Relaxed crystal structures

TaCoCuAl (F-43m), relaxed in r2SCAN:
{"group": "F-43m", "cell": {"a": 5.969}, "sites": [["Ta", "4a", 0, 0, 0], ["Al", "4b", 0.5, 0.5, 0.5], ["Co", "4c", 0.25, 0.25, 0.25], ["Cu", "4d", 0.75, 0.75, 0.75]]}

LiTa2Co2CuAl2 (R3m), relaxed in r2SCAN:
{"group": "R3m", "cell": {"a": 4.19, "c": 20.596}, "sites": [["Ta", "3a", 0, 0, 0], ["Co", "3a", 0, 0, 0.1274], ["Al", "3a", 0, 0, 0.2515], ["Cu", "3a", 0, 0, 0.3769], ["Ta", "3a", 0, 0, 0.5019], ["Co", "3a", 0, 0, 0.6248], ["Al", "3a", 0, 0, 0.7506], ["Li", "3a", 0, 0, 0.8755]]}

LiHf2Co2CuSn2 (R3m), relaxed in r2SCAN:
{"group": "R3m", "cell": {"a": 4.41, "c": 21.661}, "sites": [["Hf", "3a", 0, 0, 0], ["Co", "3a", 0, 0, 0.1261], ["Sn", "3a", 0, 0, 0.2499], ["Cu", "3a", 0, 0, 0.3747], ["Hf", "3a", 0, 0, 0.4998], ["Co", "3a", 0, 0, 0.624], ["Sn", "3a", 0, 0, 0.7502], ["Li", "3a", 0, 0, 0.8751]]}

LiSc2Ni2CuSn2 (R3m), relaxed in r2SCAN:
{"group": "R3m", "cell": {"a": 4.442, "c": 21.838}, "sites": [["Sc", "3a", 0, 0, 0], ["Ni", "3a", 0, 0, 0.1266], ["Sn", "3a", 0, 0, 0.2503], ["Cu", "3a", 0, 0, 0.3748], ["Sc", "3a", 0, 0, 0.4989], ["Ni", "3a", 0, 0, 0.6225], ["Sn", "3a", 0, 0, 0.749], ["Li", "3a", 0, 0, 0.8748]]}

Sc6Co5Cu3Sn6 (P3m1), relaxed in r2SCAN:
{"group": "P3m1", "cell": {"a": 4.386, "c": 21.416}, "sites": [["Sc", "1a", 0, 0, 0], ["Sn", "1c", "2/3", "1/3", 0.0798], ["Co", "1a", 0, 0, 0.1231], ["Sc", "1b", "1/3", "2/3", 0.1583], ["Co", "1c", "2/3", "1/3", 0.2036], ["Sn", "1a", 0, 0, 0.2457], ["Co", "1b", "1/3", "2/3", 0.2866], ["Sc", "1c", "2/3", "1/3", 0.3285], ["Co", "1a", 0, 0, 0.3722], ["Sn", "1b", "1/3", "2/3", 0.4138], ["Co", "1c", "2/3", "1/3", 0.4523], ["Sc", "1a", 0, 0, 0.498], ["Sn", "1c", "2/3", "1/3", 0.5783], ["Cu", "1a", 0, 0, 0.6228], ["Sc", "1b", "1/3", "2/3", 0.6629], ["Sn", "1a", 0, 0, 0.7471], ["Cu", "1b", "1/3", "2/3", 0.7888], ["Sc", "1c", "2/3", "1/3", 0.8308], ["Sn", "1b", "1/3", "2/3", 0.9144], ["Cu", "1c", "2/3", "1/3", 0.9548]]}

Sc3Ti3Fe5Cu3Sn4Sb2 (P3m1), relaxed in r2SCAN:
{"group": "P3m1", "cell": {"a": 4.329, "c": 21.247}, "sites": [["Sc", "1a", 0, 0, 0], ["Sb", "1c", "2/3", "1/3", 0.0828], ["Fe", "1a", 0, 0, 0.1262], ["Ti", "1b", "1/3", "2/3", 0.1642], ["Fe", "1c", "2/3", "1/3", 0.2072], ["Sn", "1a", 0, 0, 0.2491], ["Fe", "1b", "1/3", "2/3", 0.2907], ["Ti", "1c", "2/3", "1/3", 0.3305], ["Fe", "1a", 0, 0, 0.3745], ["Sb", "1b", "1/3", "2/3", 0.4162], ["Fe", "1c", "2/3", "1/3", 0.4522], ["Ti", "1a", 0, 0, 0.495], ["Sn", "1c", "2/3", "1/3", 0.5743], ["Cu", "1a", 0, 0, 0.6176], ["Sc", "1b", "1/3", "2/3", 0.6602], ["Sn", "1a", 0, 0, 0.7442], ["Cu", "1b", "1/3", "2/3", 0.7868], ["Sc", "1c", "2/3", "1/3", 0.8294], ["Sn", "1b", "1/3", "2/3", 0.9137], ["Cu", "1c", "2/3", "1/3", 0.9547]]}

CuSbTe2 (Pnma), relaxed in r2SCAN:
{"group": "Pnma", "cell": {"a": 6.867, "b": 4.282, "c": 15.969}, "sites": [["Sb", "4c", 0.2282, 0.25, 0.0597], ["Cu", "4c", 0.7422, 0.75, 0.1719], ["Te", "4c", 0.629, 0.25, 0.0978], ["Te", "4c", 0.1146, 0.75, 0.176]]}

CuSbTe2 (R3m), relaxed in r2SCAN:
{"group": "R3m", "cell": {"a": 4.338, "c": 21.484}, "sites": [["Sb", "3a", 0, 0, 0], ["Te", "3a", 0, 0, 0.7451], ["Cu", "3a", 0, 0, 0.8667], ["Te", "3a", 0, 0, 0.2336]]}

CuSbTe2 (R-3m), relaxed in r2SCAN:
{"group": "R-3m", "cell": {"a": 4.272, "c": 43.798}, "sites": [["Sb", "6c", 0, 0, 0.0885], ["Te", "6c", 0, 0, 0.2069], ["Cu", "6c", 0, 0, 0.3152], ["Te", "6c", 0, 0, 0.3745]]}

Cu4Sn11Te13 (P-3m1), relaxed in r2SCAN:
{"group": "P-3m1", "cell": {"a": 4.452, "c": 47.981}, "sites": [["Sn", "1a", 0, 0, 0], ["Te", "2d", "1/3", "2/3", 0.0387], ["Sn", "2d", "1/3", "2/3", 0.9227], ["Te", "2c", 0, 0, 0.1161], ["Sn", "2d", "1/3", "2/3", 0.1544], ["Te", "2d", "1/3", "2/3", 0.8058], ["Cu", "2c", 0, 0, 0.2128], ["Cu", "2d", "1/3", "2/3", 0.7516], ["Te", "2c", 0, 0, 0.267], ["Sn", "2d", "1/3", "2/3", 0.3069], ["Te", "2d", "1/3", "2/3", 0.6549], ["Sn", "2c", 0, 0, 0.3839], ["Te", "2d", "1/3", "2/3", 0.4226], ["Sn", "2d", "1/3", "2/3", 0.5387], ["Te", "1b", 0, 0, 0.5]]}

Cu4Ge11Te13 (Cm), relaxed in r2SCAN:
{"group": "Cm", "cell": {"a": 7.719, "b": 4.222, "c": 44.822, "beta": 92.21}, "sites": [["Ge", "2a", 0.036, 0, 0.9987], ["Te", "2a", 0.3238, 0, 0.0375], ["Ge", "2a", 0.7081, 0, 0.0747], ["Te", "2a", -0.0044, 0, 0.1137], ["Ge", "2a", 0.3766, 0, 0.1502], ["Te", "2a", 0.6591, 0, 0.19], ["Cu", "2a", 0.0537, 0, 0.2164], ["Cu", "2a", 0.6066, 0, 0.2479], ["Te", "2a", -0.0742, 0, 0.2691], ["Ge", "2a", 0.3459, 0, 0.3097], ["Te", "2a", 0.6399, 0, 0.3469], ["Ge", "2a", 0.0269, 0, 0.3846], ["Te", "2a", 0.315, 0, 0.4232], ["Ge", "2a", 0.7003, 0, 0.4606], ["Te", "2a", -0.0125, 0, 0.4995], ["Ge", "2a", 0.3723, 0, 0.5368], ["Te", "2a", 0.6601, 0, 0.5757], ["Ge", "2a", 0.0444, 0, 0.6128], ["Te", "2a", 0.3318, 0, 0.6518], ["Ge", "2a", 0.7127, 0, 0.6883], ["Te", "2a", -0.0049, 0, 0.7282], ["Cu", "2a", 0.3895, 0, 0.7545], ["Cu", "2a", -0.058, 0, 0.7861], ["Te", "2a", 0.2612, 0, 0.8072], ["Ge", "2a", 0.6817, 0, 0.8478], ["Te", "2a", -0.0244, 0, 0.8851], ["Ge", "2a", 0.3624, 0, 0.9228], ["Te", "2a", 0.6508, 0, 0.9613]]}

CuSbTe2 (P3m1), relaxed in HSEsol:
{"group": "P3m1", "cell": {"a": 4.284, "c": 6.929}, "sites": [["Sb", "1a", 0, 0, 0], ["Te", "1b", "1/3", "2/3", 0.2335], ["Cu", "1b", "1/3", "2/3", 0.6049], ["Te", "1c", "2/3", "1/3", 0.7144]]}
